Relaxed crystal structures

ErCrO3 (Pnma), relaxed in r2SCAN:
{"group": "Pnma", "cell": {"a": 5.512, "b": 7.485, "c": 5.183}, "sites": [["Er", "4c", 0.0715, 0.25, 0.4798], ["Cr", "4a", 0, 0, 0], ["O", "4c", 0.4611, 0.25, 0.6125], ["O", "8d", 0.1965, 0.5568, 0.6908]]}
